Relaxed structures from a DFT study of interstitial Ni at the 30° Shockley partial in Si (Fd-3m)

They can include metastable forms and reference structures, such as a clean host or a free molecule. Learned potentials proposed many of the starting structures, and made any amorphous part.

The defect in the perfect supercell (NiSi576), relaxed in r2SCAN:
577
Lattice="20.0042 -18.8602 0 20.0042 18.8602 0 0 0 15.3993" pbc="T T T"
Si 20.006 -16.502 0.001
Si 22.228 -15.717 0.001
Si 15.559 -13.36 0.001
Si 22.226 -13.36 0.001
Si 17.781 -12.574 0
Si 24.448 -12.575 0.001
Si 11.114 -10.216 0
Si 17.781 -10.216 0
Si 24.446 -10.218 0.001
Si 13.336 -9.43 0
Si 20.003 -9.43 0
Si 26.667 -9.433 0.002
Si 13.336 -7.072 0
Si 20.003 -7.073 0
Si 26.662 -7.076 0.004
Si 8.893 -6.287 0
Si 15.558 -6.286 0
Si 22.226 -6.287 0
Si 28.881 -6.291 0.008
Si 8.892 -3.929 0
Si 15.558 -3.929 0
Si 22.222 -3.929 0.002
Si 28.881 -3.935 -0.001
Si 35.574 -3.922 0.004
Si 4.447 -3.143 0
Si 11.114 -3.143 0
Si 17.78 -3.143 0
Si 24.444 -3.143 0.003
Si 4.447 -0.786 0
Si 11.115 -0.786 0
Si 17.782 -0.786 0
Si 24.45 -0.785 0
Si 31.117 -0.792 0
Si 37.791 -0.784 0.002
Si 0.004 0.001 0.001
Si 6.67 0 0.001
Si 13.337 0 0
Si 20.004 0 0
Si 26.673 0.001 0
Si 33.34 -0.002 0.001
Si 6.669 2.358 0.001
Si 13.337 2.358 0
Si 20.005 2.358 0
Si 26.672 2.358 0.001
Si 33.34 2.356 0.001
Si 8.892 3.143 0.001
Si 15.559 3.144 0
Si 22.227 3.144 0
Si 28.895 3.145 0.002
Si 35.563 3.143 0
Si 8.892 5.501 0.001
Si 15.56 5.501 0
Si 22.228 5.501 0
Si 28.895 5.502 0.001
Si 11.115 6.287 0.001
Si 17.782 6.287 0
Si 24.45 6.287 0
Si 31.118 6.287 0
Si 11.115 8.644 0.002
Si 17.782 8.644 -0.001
Si 24.451 8.644 0
Si 13.34 9.427 0.001
Si 20.005 9.43 0
Si 26.674 9.43 0
Si 13.368 11.785 0.021
Si 20.011 11.788 0.002
Si 26.675 11.788 0
Si 15.581 12.581 0
Si 22.232 12.574 0.002
Si 22.229 14.931 0.001
Si 17.791 15.719 0.003
Si 18.893 -15.717 1.925
Si 18.892 -13.359 1.925
Si 25.561 -13.36 1.925
Si 14.447 -12.573 1.925
Si 21.115 -12.574 1.926
Si 14.447 -10.216 1.925
Si 21.114 -10.216 1.926
Si 27.783 -10.217 1.925
Si 10.003 -9.43 1.925
Si 16.669 -9.43 1.925
Si 23.336 -9.431 1.926
Si 10.003 -7.073 1.925
Si 16.669 -7.073 1.925
Si 23.334 -7.073 1.927
Si 30.008 -7.074 1.925
Si 12.226 -6.287 1.925
Si 18.891 -6.287 1.925
Si 25.555 -6.287 1.928
Si 32.231 -6.284 1.927
Si 5.559 -3.929 1.925
Si 12.225 -3.929 1.925
Si 18.89 -3.929 1.926
Si 25.557 -3.93 1.926
Si 32.225 -3.928 1.92
Si 7.781 -3.143 1.925
Si 14.447 -3.143 1.925
Si 21.112 -3.143 1.926
Si 27.78 -3.144 1.927
Si 34.45 -3.143 1.924
Si 1.115 -0.785 1.926
Si 7.781 -0.786 1.925
Si 14.448 -0.786 1.925
Si 21.115 -0.785 1.925
Si 27.784 -0.786 1.925
Si 34.453 -0.786 1.925
Si 3.337 0.001 1.926
Si 10.004 0 1.925
Si 16.671 0 1.925
Si 23.338 0.001 1.925
Si 30.008 -0.001 1.925
Si 36.676 0 1.925
Si 3.335 2.358 1.926
Si 10.003 2.357 1.925
Si 16.671 2.357 1.925
Si 23.338 2.358 1.925
Si 30.007 2.357 1.925
Si 36.675 2.358 1.925
Si 5.558 3.143 1.926
Si 12.226 3.143 1.925
Si 18.893 3.144 1.925
Si 25.561 3.144 1.926
Si 32.229 3.143 1.925
Si 12.226 5.5 1.926
Si 18.894 5.501 1.925
Si 25.561 5.501 1.925
Si 32.229 5.501 1.925
Si 7.78 6.286 1.925
Si 14.449 6.285 1.926
Si 21.116 6.287 1.925
Si 27.784 6.287 1.926
Si 14.45 8.642 1.927
Si 21.117 8.644 1.925
Si 27.784 8.645 1.925
Si 10.002 9.429 1.926
Si 16.672 9.43 1.925
Si 23.34 9.43 1.925
Si 16.678 11.788 1.929
Si 23.343 11.788 1.926
Si 18.9 12.574 1.927
Si 25.565 12.574 1.925
Si 18.898 14.932 1.928
Si 21.12 15.718 1.927
Si 22.223 -3.929 3.85
Si 24.445 -3.143 3.85
Si 20.005 -16.503 3.85
Si 22.228 -15.717 3.85
Si 15.559 -13.36 3.85
Si 22.227 -13.359 3.85
Si 17.781 -12.574 3.85
Si 24.45 -12.574 3.85
Si 11.114 -10.216 3.85
Si 17.78 -10.216 3.85
Si 24.449 -10.216 3.85
Si 13.336 -9.43 3.85
Si 20.002 -9.43 3.85
Si 26.672 -9.43 3.85
Si 13.336 -7.073 3.85
Si 20 -7.073 3.85
Si 26.672 -7.073 3.85
Si 8.893 -6.287 3.85
Si 15.559 -6.287 3.85
Si 22.221 -6.287 3.85
Si 28.897 -6.287 3.85
Si 8.892 -3.929 3.85
Si 15.558 -3.929 3.85
Si 28.896 -3.929 3.85
Si 35.561 -3.928 3.85
Si 4.45 -3.143 3.85
Si 11.114 -3.143 3.85
Si 17.779 -3.143 3.85
Si 31.119 -3.143 3.85
Si 4.449 -0.785 3.85
Si 11.115 -0.786 3.85
Si 17.782 -0.786 3.85
Si 24.449 -0.786 3.85
Si 31.118 -0.786 3.85
Si 37.787 -0.786 3.85
Si 0.002 0 3.85
Si 6.67 0 3.85
Si 13.337 0 3.85
Si 20.004 0.001 3.85
Si 26.672 0 3.85
Si 33.341 0 3.85
Si 6.67 2.358 3.85
Si 13.337 2.357 3.85
Si 20.004 2.358 3.85
Si 26.672 2.358 3.85
Si 33.341 2.358 3.85
Si 8.892 3.143 3.85
Si 15.56 3.142 3.85
Si 22.227 3.144 3.85
Si 28.895 3.143 3.85
Si 35.563 3.143 3.85
Si 8.892 5.501 3.85
Si 15.561 5.499 3.85
Si 22.228 5.501 3.85
Si 28.895 5.501 3.85
Si 11.114 6.286 3.85
Si 17.783 6.287 3.85
Si 24.45 6.287 3.85
Si 31.118 6.287 3.85
Si 11.114 8.643 3.85
Si 17.784 8.644 3.85
Si 24.451 8.644 3.85
Si 13.337 9.429 3.85
Si 20.007 9.43 3.85
Si 26.673 9.431 3.85
Si 13.338 11.786 3.85
Si 20.011 11.787 3.85
Si 26.675 11.788 3.85
Si 15.561 12.575 3.85
Si 22.233 12.574 3.85
Si 22.233 14.931 3.85
Si 17.782 15.717 3.85
Si 18.893 -15.717 5.775
Si 18.892 -13.359 5.775
Si 25.561 -13.36 5.775
Si 14.447 -12.573 5.775
Si 21.115 -12.574 5.775
Si 14.447 -10.216 5.775
Si 21.114 -10.216 5.774
Si 27.783 -10.217 5.775
Si 10.003 -9.43 5.775
Si 16.669 -9.43 5.775
Si 23.336 -9.431 5.774
Si 10.003 -7.073 5.775
Si 16.669 -7.073 5.775
Si 23.334 -7.073 5.773
Si 30.008 -7.074 5.775
Si 12.226 -6.287 5.775
Si 18.891 -6.287 5.776
Si 25.555 -6.287 5.772
Si 32.231 -6.285 5.774
Si 5.559 -3.929 5.775
Si 12.225 -3.929 5.775
Si 18.89 -3.929 5.775
Si 25.557 -3.93 5.774
Si 32.225 -3.928 5.78
Si 7.781 -3.143 5.775
Si 14.447 -3.143 5.775
Si 21.112 -3.143 5.774
Si 27.78 -3.144 5.773
Si 34.45 -3.143 5.776
Si 1.115 -0.785 5.774
Si 7.781 -0.786 5.775
Si 14.448 -0.786 5.775
Si 21.115 -0.785 5.775
Si 27.784 -0.786 5.775
Si 34.453 -0.786 5.775
Si 3.337 0.001 5.775
Si 10.004 0 5.775
Si 16.671 0 5.775
Si 23.338 0.001 5.775
Si 30.008 -0.001 5.776
Si 36.676 0 5.775
Si 3.335 2.358 5.775
Si 10.003 2.357 5.775
Si 16.671 2.357 5.775
Si 23.338 2.358 5.775
Si 30.007 2.357 5.775
Si 36.675 2.358 5.775
Si 5.558 3.143 5.775
Si 12.226 3.143 5.775
Si 18.893 3.144 5.775
Si 25.561 3.144 5.775
Si 32.229 3.143 5.775
Si 12.226 5.5 5.775
Si 18.894 5.501 5.775
Si 25.561 5.501 5.775
Si 32.229 5.501 5.775
Si 7.78 6.286 5.775
Si 14.449 6.285 5.774
Si 21.116 6.287 5.775
Si 27.784 6.287 5.775
Si 14.45 8.642 5.773
Si 21.117 8.644 5.775
Si 27.784 8.645 5.775
Si 10.002 9.429 5.774
Si 16.672 9.43 5.775
Si 23.34 9.43 5.775
Si 16.678 11.788 5.772
Si 23.343 11.788 5.775
Si 18.9 12.574 5.773
Si 25.565 12.574 5.775
Si 18.898 14.932 5.773
Si 21.12 15.718 5.774
Si 20.006 -16.502 7.7
Si 22.228 -15.717 7.7
Si 15.559 -13.36 7.7
Si 22.226 -13.36 7.7
Si 17.781 -12.574 7.7
Si 24.448 -12.575 7.7
Si 11.114 -10.216 7.7
Si 17.781 -10.216 7.7
Si 24.446 -10.218 7.699
Si 13.336 -9.43 7.7
Si 20.003 -9.43 7.7
Si 26.667 -9.433 7.698
Si 13.336 -7.072 7.7
Si 20.003 -7.073 7.7
Si 26.662 -7.076 7.696
Si 8.893 -6.287 7.7
Si 15.558 -6.286 7.7
Si 22.226 -6.287 7.7
Si 28.881 -6.291 7.692
Si 8.892 -3.929 7.7
Si 15.558 -3.929 7.7
Si 22.222 -3.929 7.698
Si 28.881 -3.935 7.701
Si 35.574 -3.922 7.696
Si 31.1 -3.152 7.704
Si 4.447 -3.143 7.7
Si 11.114 -3.143 7.7
Si 17.78 -3.143 7.7
Si 24.443 -3.143 7.697
Si 4.447 -0.786 7.7
Si 11.115 -0.786 7.7
Si 17.782 -0.786 7.7
Si 24.45 -0.785 7.7
Si 31.117 -0.792 7.7
Si 37.791 -0.784 7.699
Si 0.004 0.001 7.699
Si 6.67 0 7.7
Si 13.337 0 7.7
Si 20.004 0 7.7
Si 26.673 0.001 7.7
Si 33.34 -0.002 7.7
Si 6.669 2.358 7.7
Si 13.337 2.358 7.7
Si 20.005 2.358 7.7
Si 26.672 2.358 7.7
Si 33.34 2.356 7.7
Si 8.892 3.143 7.7
Si 15.559 3.144 7.7
Si 22.227 3.144 7.7
Si 28.895 3.145 7.699
Si 35.563 3.143 7.7
Si 8.892 5.501 7.7
Si 15.56 5.501 7.701
Si 22.228 5.501 7.7
Si 28.895 5.502 7.7
Si 11.115 6.287 7.7
Si 17.782 6.287 7.7
Si 24.45 6.287 7.7
Si 31.118 6.287 7.7
Si 11.115 8.644 7.698
Si 17.782 8.644 7.701
Si 24.451 8.644 7.7
Si 13.34 9.427 7.7
Si 20.005 9.43 7.7
Si 26.673 9.43 7.7
Si 13.368 11.785 7.679
Si 20.011 11.788 7.698
Si 26.675 11.788 7.7
Si 15.581 12.581 7.7
Si 22.232 12.574 7.699
Si 22.229 14.931 7.7
Si 17.791 15.719 7.697
Si 18.896 -15.714 9.625
Si 18.894 -13.357 9.625
Si 25.558 -13.362 9.624
Si 14.448 -12.573 9.625
Si 21.116 -12.572 9.625
Si 14.448 -10.216 9.625
Si 21.115 -10.215 9.625
Si 27.775 -10.223 9.623
Si 10.003 -9.43 9.625
Si 16.67 -9.43 9.625
Si 23.337 -9.43 9.625
Si 10.003 -7.073 9.625
Si 16.67 -7.072 9.625
Si 23.338 -7.073 9.626
Si 29.993 -7.088 9.608
Si 12.225 -6.287 9.625
Si 18.892 -6.287 9.625
Si 25.561 -6.287 9.626
Si 32.222 -6.323 9.569
Si 5.559 -3.929 9.625
Si 12.225 -3.929 9.625
Si 18.891 -3.929 9.624
Si 25.55 -3.93 9.623
Si 32.245 -3.913 9.607
Si 7.781 -3.143 9.625
Si 14.447 -3.143 9.625
Si 21.113 -3.143 9.624
Si 27.768 -3.141 9.62
Si 34.464 -3.135 9.618
Si 1.114 -0.786 9.625
Si 7.781 -0.786 9.625
Si 14.448 -0.786 9.625
Si 21.115 -0.786 9.625
Si 27.784 -0.784 9.626
Si 34.463 -0.781 9.62
Si 3.336 0 9.625
Si 10.003 0 9.625
Si 16.671 0 9.625
Si 23.338 0 9.625
Si 30.008 0.003 9.622
Si 36.683 0.005 9.624
Si 3.334 2.357 9.625
Si 10.003 2.358 9.625
Si 16.671 2.358 9.625
Si 23.338 2.358 9.625
Si 30.006 2.361 9.624
Si 36.678 2.361 9.624
Si 5.556 3.141 9.625
Si 12.226 3.144 9.625
Si 18.893 3.144 9.625
Si 25.561 3.144 9.625
Si 32.23 3.144 9.624
Si 12.226 5.501 9.625
Si 18.894 5.501 9.625
Si 25.561 5.501 9.625
Si 32.23 5.501 9.625
Si 7.776 6.282 9.624
Si 14.448 6.288 9.626
Si 21.116 6.287 9.625
Si 27.784 6.287 9.625
Si 14.444 8.646 9.63
Si 21.117 8.644 9.625
Si 27.784 8.645 9.625
Si 9.991 9.419 9.621
Si 16.669 9.43 9.626
Si 23.34 9.43 9.625
Si 16.684 11.787 9.626
Si 23.342 11.788 9.624
Si 18.903 12.575 9.623
Si 25.564 12.574 9.625
Si 18.896 14.932 9.626
Si 21.118 15.717 9.625
Si 20.006 -16.502 11.55
Si 22.228 -15.717 11.55
Si 15.561 -13.357 11.55
Si 22.227 -13.359 11.55
Si 17.783 -12.572 11.55
Si 24.45 -12.573 11.55
Si 11.114 -10.216 11.55
Si 17.782 -10.215 11.55
Si 24.449 -10.215 11.55
Si 13.336 -9.43 11.55
Si 20.004 -9.429 11.55
Si 26.672 -9.429 11.55
Si 13.337 -7.073 11.55
Si 20.003 -7.072 11.55
Si 26.68 -7.07 11.55
Si 8.892 -6.286 11.55
Si 15.559 -6.287 11.55
Si 22.225 -6.287 11.55
Si 28.913 -6.28 11.55
Ni 31.943 -5.209 11.55
Si 8.892 -3.929 11.55
Si 15.559 -3.929 11.55
Si 22.222 -3.929 11.55
Si 28.872 -3.916 11.55
Si 35.56 -3.93 11.55
Si 4.448 -3.143 11.55
Si 11.114 -3.143 11.55
Si 17.781 -3.143 11.55
Si 24.443 -3.143 11.55
Si 31.078 -3.089 11.55
Si 4.447 -0.786 11.55
Si 11.115 -0.786 11.55
Si 17.782 -0.786 11.55
Si 24.448 -0.786 11.55
Si 31.137 -0.753 11.55
Si 37.789 -0.786 11.55
Si 0.003 0 11.55
Si 6.669 -0.001 11.55
Si 13.337 0 11.55
Si 20.004 0 11.55
Si 26.671 0.001 11.55
Si 33.363 0.007 11.55
Si 6.668 2.356 11.55
Si 13.337 2.358 11.55
Si 20.005 2.358 11.55
Si 26.672 2.358 11.55
Si 33.345 2.363 11.55
Si 8.89 3.142 11.55
Si 15.559 3.144 11.55
Si 22.227 3.144 11.55
Si 28.895 3.144 11.55
Si 35.567 3.147 11.55
Si 8.889 5.498 11.55
Si 15.56 5.501 11.55
Si 22.228 5.501 11.55
Si 28.895 5.502 11.55
Si 11.111 6.284 11.55
Si 17.783 6.287 11.55
Si 24.45 6.287 11.55
Si 31.118 6.287 11.55
Si 11.099 8.64 11.55
Si 17.783 8.644 11.55
Si 24.451 8.644 11.55
Si 13.316 9.429 11.55
Si 20.006 9.431 11.55
Si 26.673 9.43 11.55
Si 13.363 11.775 11.55
Si 20.011 11.788 11.55
Si 26.674 11.788 11.55
Si 15.575 12.571 11.55
Si 22.232 12.574 11.55
Si 22.23 14.931 11.55
Si 17.78 15.716 11.55
Si 18.896 -15.714 13.475
Si 18.894 -13.357 13.475
Si 25.558 -13.362 13.475
Si 14.448 -12.573 13.475
Si 21.116 -12.572 13.475
Si 14.448 -10.216 13.475
Si 21.115 -10.215 13.475
Si 27.775 -10.223 13.476
Si 10.003 -9.43 13.475
Si 16.67 -9.43 13.475
Si 23.337 -9.43 13.475
Si 10.003 -7.073 13.475
Si 16.67 -7.072 13.475
Si 23.338 -7.073 13.474
Si 29.993 -7.088 13.492
Si 12.225 -6.287 13.475
Si 18.892 -6.287 13.475
Si 25.561 -6.287 13.473
Si 32.222 -6.323 13.531
Si 5.559 -3.929 13.475
Si 12.225 -3.929 13.475
Si 18.891 -3.929 13.475
Si 25.55 -3.93 13.477
Si 32.245 -3.913 13.493
Si 7.781 -3.143 13.475
Si 14.447 -3.143 13.475
Si 21.113 -3.143 13.475
Si 27.768 -3.141 13.479
Si 34.464 -3.135 13.481
Si 1.114 -0.786 13.475
Si 7.781 -0.786 13.475
Si 14.448 -0.786 13.475
Si 21.115 -0.786 13.475
Si 27.784 -0.784 13.474
Si 34.463 -0.781 13.479
Si 3.336 0 13.475
Si 10.003 0 13.475
Si 16.671 0 13.475
Si 23.338 0 13.475
Si 30.008 0.003 13.477
Si 36.683 0.005 13.476
Si 3.334 2.357 13.475
Si 10.003 2.358 13.475
Si 16.671 2.358 13.475
Si 23.338 2.358 13.475
Si 30.006 2.361 13.476
Si 36.678 2.361 13.475
Si 5.556 3.141 13.475
Si 12.226 3.144 13.475
Si 18.893 3.144 13.475
Si 25.561 3.144 13.475
Si 32.23 3.144 13.475
Si 12.226 5.501 13.475
Si 18.894 5.501 13.475
Si 25.562 5.501 13.475
Si 32.23 5.501 13.475
Si 7.776 6.282 13.475
Si 14.448 6.288 13.474
Si 21.116 6.287 13.475
Si 27.784 6.287 13.475
Si 14.444 8.646 13.47
Si 21.117 8.644 13.475
Si 27.784 8.644 13.475
Si 9.991 9.419 13.478
Si 16.669 9.43 13.473
Si 23.34 9.43 13.475
Si 16.684 11.787 13.473
Si 23.342 11.788 13.475
Si 18.903 12.575 13.476
Si 25.564 12.574 13.475
Si 18.896 14.932 13.474
Si 21.118 15.717 13.474
Si 31.1 -3.152 15.395
